Relaxed structures from a DFT study of randomly placed Si vacancies in PtSi (Pnma); 3.0 per 100 lattice sites, or 6% of the Si sites

They can include metastable forms, forms that only their symmetry keeps from distorting, and reference structures, such as a clean host or a free molecule. Many lattices were held, and may come from another functional. Learned potentials proposed many of the starting structures, and made any amorphous part.

A periodic cell (100 Pt and 94 Si atoms), relaxed in PBEsol with the lattice free:
194
Lattice="5.5246 3.5527 -11.9069 11.0651 7.1092 5.9622 5.5345 -14.2224 0.0013" pbc="T T T"
Si 7.377 -0.931 -11.358
Pt 11.107 -9.784 -10.813
Pt 11.133 -6.258 -10.801
Pt 8.384 -6.221 -10.106
Pt 8.344 -2.67 -10.095
Pt 8.307 0.924 -10.122
Pt 8.286 4.448 -10.074
Si 10.085 2.588 -9.424
Si 4.571 2.726 -9.45
Si 10.041 6.211 -9.408
Si 11.941 -9.662 -8.516
Si 11.739 -6.105 -8.531
Si 6.584 -2.687 -8.47
Si 11.908 0.714 -8.46
Si 6.552 0.876 -8.451
Si 12.041 4.427 -8.437
Pt 8.362 -7.972 -7.774
Pt 13.82 -8.024 -7.754
Pt 8.338 -4.452 -7.783
Pt 8.316 -0.875 -7.782
Pt 8.315 2.618 -7.772
Pt 13.835 6.2 -7.773
Pt 13.779 -4.495 -7.739
Pt 13.816 -0.847 -7.728
Pt 13.821 2.62 -7.748
Pt 11.106 -7.965 -7.072
Pt 11.049 -4.367 -7.07
Pt 16.583 -4.444 -7.077
Pt 11.047 -0.963 -7.054
Pt 5.529 -0.915 -7.142
Pt 16.621 -0.892 -7.066
Pt 5.57 2.702 -7.142
Pt 11.069 2.659 -7.113
Pt 16.644 2.664 -7.058
Pt 11.05 6.208 -7.085
Si 9.441 -6.181 -6.563
Si 9.366 -2.659 -6.572
Si 9.349 -9.734 -6.498
Si 14.723 -2.674 -6.468
Si 9.373 0.819 -6.462
Si 3.781 0.894 -6.483
Si 14.767 -6.226 -6.44
Si 20.345 -2.645 -6.401
Si 14.788 0.868 -6.369
Si 9.251 4.41 -6.442
Si 14.795 4.403 -6.438
Si 14.812 7.99 -6.437
Si 7.374 -7.976 -5.531
Si 7.38 -4.425 -5.53
Si 12.788 -4.416 -5.481
Si 7.327 -0.857 -5.507
Si 12.831 6.214 -5.452
Si 12.827 -8.014 -5.441
Si 18.364 -4.414 -5.44
Si 12.774 -0.875 -5.441
Si 18.434 -0.855 -5.393
Si 7.304 2.61 -5.441
Si 12.803 2.607 -5.418
Si 18.458 2.668 -5.373
Pt 5.53 0.883 -4.873
Pt 11.056 -9.82 -4.779
Pt 5.532 -6.21 -4.845
Pt 16.558 -6.24 -4.805
Pt 5.539 -2.667 -4.843
Pt 16.548 -2.661 -4.809
Pt 11.054 0.92 -4.777
Pt 16.618 0.881 -4.795
Pt 11.024 4.422 -4.793
Pt 16.554 4.419 -4.793
Pt 16.591 8 -4.801
Pt 11.042 -6.27 -4.717
Pt 11.026 -2.664 -4.74
Pt 8.291 -2.632 -4.166
Pt 2.779 0.899 -4.151
Pt 8.285 0.865 -4.163
Pt 8.305 -9.762 -4.141
Pt 8.286 -6.203 -4.137
Pt 13.793 -6.207 -4.104
Pt 13.791 -2.655 -4.11
Pt 19.379 -2.673 -4.129
Pt 13.799 0.867 -4.109
Pt 8.277 4.413 -4.114
Pt 13.782 4.426 -4.127
Pt 13.814 8.011 -4.128
Si 4.565 -4.435 -3.498
Si 15.594 -4.431 -3.469
Si 15.578 -0.863 -3.454
Si 4.665 -0.822 -3.451
Si 10.052 6.202 -3.462
Si 15.618 6.205 -3.472
Si 10.051 -8.042 -3.433
Si 10.053 -4.447 -3.448
Si 10.139 -0.791 -3.397
Si 4.664 2.56 -3.399
Si 10.108 2.574 -3.384
Si 15.593 2.63 -3.449
Si 6.538 -9.785 -2.516
Si 12.036 -9.85 -2.456
Si 6.525 -6.187 -2.5
Si 17.574 -6.233 -2.486
Si 6.537 -2.561 -2.519
Si 12.007 -2.596 -2.457
Si 17.611 -2.618 -2.499
Si 17.673 0.891 -2.506
Si 12.016 4.349 -2.471
Si 12.024 -6.223 -2.433
Pt 2.789 -0.894 -1.864
Pt 8.304 -11.553 -1.839
Pt 8.288 -7.999 -1.79
Pt 13.823 -8.024 -1.812
Pt 2.801 -4.467 -1.831
Pt 8.301 -4.438 -1.794
Pt 13.819 -4.447 -1.814
Pt 19.391 -4.428 -1.838
Pt 8.273 -0.916 -1.818
Pt 13.791 -0.912 -1.814
Pt 8.253 2.668 -1.816
Pt 13.803 2.688 -1.826
Pt 13.823 6.223 -1.845
Pt 5.54 -11.588 -1.215
Pt 5.536 -8.004 -1.233
Pt 16.614 -4.432 -1.166
Pt 5.55 -4.343 -1.221
Pt 16.601 -0.862 -1.154
Pt 5.488 -0.849 -1.158
Pt 16.607 2.655 -1.16
Pt 11.048 -8.03 -1.114
Pt 11.053 -4.42 -1.111
Pt 10.996 -0.886 -1.098
Pt 11 2.647 -1.101
Pt 5.469 2.681 -1.092
Pt 11.069 6.186 -1.147
Si 14.814 -6.23 -0.498
Si 3.789 -2.663 -0.476
Si 9.282 -2.644 -0.464
Si 14.811 -2.642 -0.507
Si 3.772 0.89 -0.505
Si 9.263 0.877 -0.539
Si 14.774 0.891 -0.541
Si 9.301 4.395 -0.491
Si 14.824 4.427 -0.516
Si 9.252 -9.782 -0.438
Si 3.812 -6.217 -0.396
Si 9.23 -6.228 -0.413
Si 12.838 2.648 0.445
Si 7.242 -11.534 0.53
Si 12.847 -8.016 0.51
Si 12.845 -4.431 0.509
Si 18.411 -4.43 0.47
Si 1.773 -0.877 0.482
Si 7.267 -0.907 0.463
Si 12.825 -0.868 0.451
Si 7.293 2.631 0.461
Si 12.869 6.214 0.482
Si 7.224 -4.486 0.577
Si 7.091 -7.949 0.66
Pt 16.606 -6.226 1.119
Pt 5.607 -6.145 1.11
Pt 16.603 -2.666 1.112
Pt 11.048 -9.756 1.207
Pt 11.075 -6.231 1.169
Pt 5.567 -2.717 1.16
Pt 11.05 -2.705 1.213
Pt 5.523 0.861 1.165
Pt 11.04 0.873 1.174
Pt 11.069 4.454 1.186
Pt 13.838 -6.217 1.843
Pt 8.272 -2.668 1.85
Pt 13.832 -2.635 1.831
Pt 8.29 0.86 1.833
Pt 13.836 0.89 1.818
Pt 8.293 4.415 1.84
Pt 13.85 4.429 1.813
Pt 8.272 -9.768 1.867
Pt 8.301 -6.234 1.859
Si 10.014 -7.983 2.526
Si 10.037 -4.474 2.536
Si 15.613 -4.436 2.464
Si 10.071 -0.909 2.53
Si 15.619 -0.877 2.453
Si 10.093 2.656 2.512
Si 10.078 6.231 2.487
Si 17.611 -6.246 3.444
Si 12.041 -9.778 3.49
Si 12.057 -6.219 3.491
Si 12.066 -2.665 3.502
Si 12.077 0.875 3.484
Si 12.096 4.411 3.48
Pt 13.842 -7.993 4.136
Pt 13.848 -4.418 4.134
Pt 13.868 -0.877 4.141
Pt 11.111 2.651 4.841
Pt 11.081 6.188 4.776
Si 14.855 -2.656 5.539

A periodic cell (100 Pt and 94 Si atoms), relaxed in PBEsol with the lattice free:
194
Lattice="-5.5199 3.5546 11.9191 11.0698 -7.0952 5.9697 11.063 10.6458 0.0163" pbc="T T T"
Si 7.293 6.208 0.456
Pt 11.109 7.981 1.117
Pt 0.051 0.842 1.163
Pt 5.532 4.434 1.154
Pt 2.749 0.918 1.837
Pt 8.29 4.436 1.83
Pt 8.308 7.937 1.832
Pt 13.826 7.986 1.849
Si 4.528 -0.894 2.512
Si 4.482 2.703 2.525
Si 10.07 2.667 2.498
Si 4.499 6.179 2.511
Si 10.093 6.26 2.478
Si 11.946 8.065 3.411
Si 6.531 -2.661 3.467
Si 0.889 0.89 3.456
Si 6.515 0.896 3.498
Si 6.507 4.439 3.464
Si 12.082 4.408 3.457
Si 6.543 7.997 3.492
Pt 8.306 -0.897 4.114
Pt 13.879 2.645 4.145
Pt 8.288 2.653 4.14
Pt 8.318 6.23 4.142
Pt 13.85 6.205 4.144
Pt 8.341 9.779 4.14
Pt 2.773 -0.871 4.156
Pt 2.716 2.614 4.167
Pt 5.538 -0.893 4.838
Pt 11.033 -0.836 4.816
Pt -0.032 2.715 4.81
Pt 5.522 2.676 4.838
Pt 11.053 2.657 4.815
Pt 5.535 6.205 4.821
Pt 11.091 6.192 4.796
Pt 16.626 6.22 4.839
Pt 11.106 9.761 4.85
Pt 16.664 2.64 4.909
Si 9.347 -2.672 5.419
Si 14.899 0.887 5.428
Si 3.669 4.424 5.443
Si 14.878 4.394 5.431
Si 9.341 8.028 5.431
Si 9.395 11.524 5.425
Si 3.714 0.905 5.527
Si 9.319 0.871 5.475
Si 9.288 4.441 5.476
Si 20.398 4.434 5.528
Si 14.806 7.99 5.495
Si 7.349 -4.448 6.449
Si 12.784 -4.396 6.44
Si 7.346 -0.895 6.447
Si 12.821 -0.943 6.431
Si 12.89 2.642 6.403
Si 12.867 6.214 6.445
Si 7.365 9.774 6.407
Si 1.731 -0.841 6.508
Si 1.727 2.653 6.457
Si 7.317 2.658 6.468
Si 18.433 2.667 6.538
Si 1.735 6.236 6.469
Si 7.328 6.223 6.456
Pt 11.054 -2.672 7.059
Pt 5.535 -2.638 7.117
Pt -0.013 0.907 7.128
Pt 5.551 0.897 7.115
Pt 11.079 0.918 7.148
Pt 5.492 4.45 7.109
Pt 11.08 4.441 7.11
Pt 16.602 4.464 7.149
Pt 5.569 7.987 7.098
Pt 11.067 7.954 7.129
Pt 16.584 0.881 7.192
Pt -0.012 4.458 7.153
Pt 8.315 -2.669 7.776
Pt 13.806 -2.671 7.781
Pt 2.735 0.905 7.8
Pt 8.331 0.873 7.796
Pt 13.815 0.858 7.785
Pt 2.732 4.434 7.789
Pt 8.299 4.436 7.81
Pt 13.829 4.427 7.792
Pt 19.427 4.477 7.795
Pt 2.756 7.987 7.798
Pt 8.335 8.008 7.791
Pt 13.82 8 7.814
Pt 8.309 11.551 7.78
Si 10.215 -4.414 8.475
Si 10.213 -0.976 8.509
Si 4.513 -0.856 8.463
Si -0.854 2.612 8.536
Si 4.51 2.656 8.459
Si 10.09 2.676 8.469
Si 15.604 2.674 8.481
Si 4.517 6.239 8.461
Si 10.093 6.203 8.479
Si 15.623 6.221 8.485
Si 4.508 9.74 8.452
Si 10.183 9.817 8.508
Si 6.548 -2.666 9.425
Si 6.543 0.889 9.44
Si 12.065 4.437 9.443
Si 17.645 4.415 9.44
Si 6.505 4.46 9.419
Si 6.551 7.979 9.413
Si 6.535 11.536 9.424
Si 12.055 0.812 9.458
Si 0.97 4.466 9.468
Si 12.041 8.043 9.465
Pt 8.333 -4.442 10.077
Pt 2.744 -0.912 10.111
Pt 8.327 -0.874 10.089
Pt 13.813 -0.857 10.134
Pt -2.748 2.695 10.081
Pt 2.746 2.701 10.107
Pt 8.325 2.659 10.117
Pt 13.828 2.658 10.121
Pt 2.763 6.183 10.112
Pt 8.326 6.214 10.115
Pt 13.842 6.22 10.123
Pt 2.738 9.835 10.116
Pt 8.312 9.77 10.09
Pt 5.54 9.734 10.735
Pt 5.555 -0.909 10.758
Pt 11.034 -0.918 10.798
Pt 11.078 2.641 10.75
Pt -0.038 2.714 10.827
Pt 5.562 2.69 10.758
Pt 16.588 2.67 10.803
Pt -0.039 6.21 10.813
Pt 5.574 6.231 10.786
Pt 11.081 6.222 10.791
Pt 16.623 6.19 10.794
Pt 11.015 9.774 10.798
Pt 5.554 13.326 10.768
Si 9.325 -2.655 11.425
Si 3.717 0.895 11.378
Si 3.758 4.439 11.429
Si -1.734 4.474 11.44
Si 3.699 8.007 11.376
Si 9.324 11.555 11.419
Si 9.316 0.877 11.49
Si 14.79 0.878 11.495
Si 9.304 4.437 11.506
Si 14.803 4.435 11.471
Si 9.327 7.992 11.487
Si 14.814 8 11.463
Si 3.763 11.55 11.478
Si 7.365 -4.411 12.403
Si 1.75 -0.888 12.384
Si 7.297 -0.846 12.449
Si -3.758 2.682 12.426
Si 1.786 2.654 12.379
Si 1.787 6.216 12.381
Si 7.297 9.77 12.415
Si 7.289 2.632 12.473
Si 12.779 2.641 12.496
Si 7.372 6.201 12.482
Si 12.822 6.214 12.481
Pt 5.495 0.893 13.003
Pt 5.543 -2.675 13.056
Pt 0.005 0.878 13.081
Pt 11.072 0.911 13.092
Pt 11.114 4.441 13.089
Pt 16.611 4.438 13.088
Pt 5.528 4.46 13.073
Pt 5.507 8.007 13.057
Pt 11.123 7.95 13.104
Pt 0.007 4.464 13.161
Pt 8.329 -2.621 13.738
Pt 2.772 0.877 13.736
Pt 8.277 0.883 13.744
Pt 8.32 8.031 13.746
Pt 2.777 4.42 13.753
Pt 8.334 4.375 13.755
Pt 13.832 4.433 13.787
Pt 13.851 8.01 13.782
Si 4.653 -0.823 14.435
Si 15.619 6.219 14.439
Si 10.108 9.7 14.423
Si 10.166 -0.774 14.51
Si 4.679 2.599 14.456
Si 10.146 2.639 14.473
Si 6.55 -2.602 15.38
Si 6.572 4.419 15.397
Si 11.948 4.447 15.392
Si 11.978 7.905 15.382
Pt 2.781 -0.899 16.043
Pt 8.29 -0.905 16.074
Pt 8.301 2.696 16.08
Pt 13.86 6.23 16.091
Pt 5.502 -0.897 16.703
Pt 11.033 2.64 16.761
Si 9.274 0.894 17.368

A periodic cell (100 Pt and 94 Si atoms), relaxed in PBEsol with the lattice free:
194
Lattice="-11.0538 -3.5496 -5.9732 -5.522 7.0969 11.9387 -0.0005 14.19 -5.9675" pbc="T T T"
Pt -8.285 11.578 -10.128
Si -9.971 4.367 -8.477
Si -10.048 7.932 -8.471
Si -10.053 11.537 -8.502
Pt -8.324 6.189 -7.828
Pt -8.278 9.727 -7.804
Pt -11.036 6.127 -7.162
Pt -11.033 9.754 -7.169
Pt -11.025 2.633 -7.113
Pt -5.519 9.747 -7.129
Pt -11.033 13.308 -7.143
Pt -5.577 13.256 -7.066
Si -12.826 11.516 -6.481
Si -7.29 11.505 -6.459
Si -7.319 7.896 -6.435
Si -9.213 -0.84 -5.557
Si -9.065 2.78 -5.606
Si -9.2 6.152 -5.518
Si -9.3 9.689 -5.458
Si -9.25 13.292 -5.49
Si -3.757 13.303 -5.508
Si -3.793 9.686 -5.422
Pt -11.08 -2.647 -4.859
Pt -11.053 7.936 -4.903
Pt -11.046 11.518 -4.858
Pt -11.041 0.894 -4.835
Pt -11.056 4.415 -4.849
Pt -5.586 4.479 -4.76
Pt -5.553 7.928 -4.843
Pt -5.547 11.442 -4.768
Pt -0.017 11.511 -4.833
Pt -8.293 0.921 -4.181
Pt -8.335 7.951 -4.154
Pt -13.798 11.501 -4.158
Pt -8.289 11.484 -4.15
Pt -8.297 4.468 -4.115
Pt -2.781 7.941 -4.144
Pt -2.789 11.513 -4.141
Pt -13.823 15.09 -4.137
Pt -8.282 15.087 -4.138
Pt -2.773 15.092 -4.14
Si -12.038 -0.867 -3.501
Si -12.026 2.67 -3.498
Si -11.911 6.254 -3.456
Si -11.907 9.642 -3.468
Si -1.003 9.696 -3.484
Si -12.025 13.291 -3.508
Si -6.503 13.255 -3.47
Si -0.988 13.302 -3.504
Si -6.392 -0.806 -3.413
Si -6.438 2.661 -3.432
Si -6.507 6.266 -3.406
Si -6.466 9.583 -3.384
Si -10.035 0.891 -2.54
Si -10.039 4.467 -2.521
Si -4.593 4.48 -2.494
Si -4.563 11.423 -2.472
Si -10.06 11.483 -2.52
Si -10.057 15.1 -2.518
Si -4.542 15.061 -2.483
Pt -8.274 -0.879 -1.856
Pt -13.799 6.21 -1.86
Pt -13.792 9.722 -1.879
Pt -13.804 13.275 -1.864
Pt -2.761 13.289 -1.851
Pt -8.278 2.674 -1.823
Pt -2.804 2.719 -1.812
Pt -8.334 6.212 -1.777
Pt -2.797 6.185 -1.823
Pt -8.335 9.752 -1.814
Pt -2.777 9.762 -1.843
Pt -8.27 13.274 -1.831
Pt -11.039 2.643 -1.202
Pt -11.102 6.15 -1.188
Pt -11.108 9.798 -1.194
Pt -11.04 13.321 -1.217
Pt -11.042 16.853 -1.151
Pt -5.581 2.731 -1.111
Pt -5.598 6.217 -1.115
Pt -5.594 9.732 -1.101
Pt -5.517 13.257 -1.136
Pt -5.522 16.837 -1.122
Si -1.834 0.916 -0.552
Si -12.831 0.912 -0.5
Si -7.243 0.897 -0.529
Si -12.777 4.469 -0.452
Si -7.269 4.478 -0.481
Si -1.777 4.457 -0.5
Si -12.744 7.973 -0.479
Si -7.347 7.986 -0.495
Si -1.809 7.963 -0.534
Si -12.789 11.493 -0.483
Si -7.305 11.468 -0.473
Si -1.751 11.49 -0.529
Si -12.831 15.071 -0.518
Si -7.316 15.069 -0.486
Si -3.767 6.236 0.443
Si -3.751 9.722 0.432
Si -9.272 2.689 0.485
Si -3.768 2.681 0.452
Si -14.73 6.238 0.52
Si -9.36 6.252 0.491
Si -14.705 9.708 0.52
Si -9.374 9.723 0.476
Si -14.781 13.287 0.473
Si -9.297 13.267 0.49
Si -3.727 13.27 0.485
Si -3.742 16.846 0.507
Si -14.791 16.9 0.473
Si -9.285 16.855 0.505
Pt -11.049 0.898 1.126
Pt -10.979 4.387 1.149
Pt -10.954 7.976 1.086
Pt -10.993 11.574 1.128
Pt -11.068 15.034 1.146
Pt -5.525 0.867 1.168
Pt -5.533 4.463 1.249
Pt -5.557 7.989 1.176
Pt -5.538 11.538 1.201
Pt -5.537 15.059 1.16
Pt -13.768 4.437 1.818
Pt -2.773 4.46 1.841
Pt -13.703 7.955 1.756
Pt -2.751 7.987 1.818
Pt -2.75 11.487 1.8
Pt -13.765 11.55 1.779
Pt -13.823 15.111 1.787
Pt -8.314 15.056 1.844
Pt -8.308 18.645 1.847
Pt -8.294 4.483 1.861
Pt -8.316 8.01 1.888
Pt -8.315 11.488 1.861
Si -12.023 2.703 2.485
Si -6.519 2.659 2.515
Si -6.557 6.251 2.546
Si -6.54 9.753 2.542
Si -12.048 13.231 2.526
Si -6.526 13.294 2.538
Si -12.034 16.829 2.497
Si -6.52 16.845 2.5
Si -10.173 4.539 3.429
Si -10.384 8.01 3.361
Si -10.237 11.43 3.431
Si -15.544 4.501 3.462
Si -4.54 4.461 3.519
Si -15.438 8.023 3.453
Si -4.532 8.004 3.472
Si -4.51 11.517 3.481
Si -10.093 15.03 3.494
Si -4.516 15.047 3.475
Si -4.548 18.641 3.48
Si -10.072 18.664 3.502
Pt -13.795 2.693 4.127
Pt -8.295 2.679 4.144
Pt -2.753 2.678 4.135
Pt -13.754 6.259 4.13
Pt -2.752 6.255 4.138
Pt -13.752 9.81 4.099
Pt -8.313 6.262 4.191
Pt -8.293 9.774 4.196
Pt -8.299 13.286 4.157
Pt -8.282 16.824 4.154
Pt -11.025 6.226 4.848
Pt -11.039 9.753 4.82
Pt -11.076 13.264 4.786
Pt -5.484 13.287 4.847
Pt -5.514 16.835 4.816
Pt -5.511 20.433 4.807
Pt -5.531 6.241 4.858
Pt -5.496 9.768 4.853
Si -12.776 4.5 5.432
Si -12.744 8.064 5.377
Si -7.335 4.474 5.488
Si -7.326 11.529 5.525
Si -7.327 15.037 5.535
Si -7.319 18.621 5.477
Si -7.366 8.024 5.568
Si -9.339 6.28 6.533
Si -3.734 6.254 6.473
Si -9.376 9.774 6.516
Si -9.346 13.293 6.49
Pt -11.064 4.412 7.147
Pt -5.546 4.453 7.126
Pt -11.093 8.022 7.138
Pt -5.509 8.018 7.13
Pt -5.516 11.543 7.14
Pt -5.487 15.053 7.112
Pt -8.33 8.028 7.829
Pt -8.304 11.538 7.817
Si -6.544 6.265 8.469
Si -6.528 9.781 8.494
Si -6.506 13.309 8.504
Pt -8.305 6.185 10.122
Pt -5.518 9.799 10.784
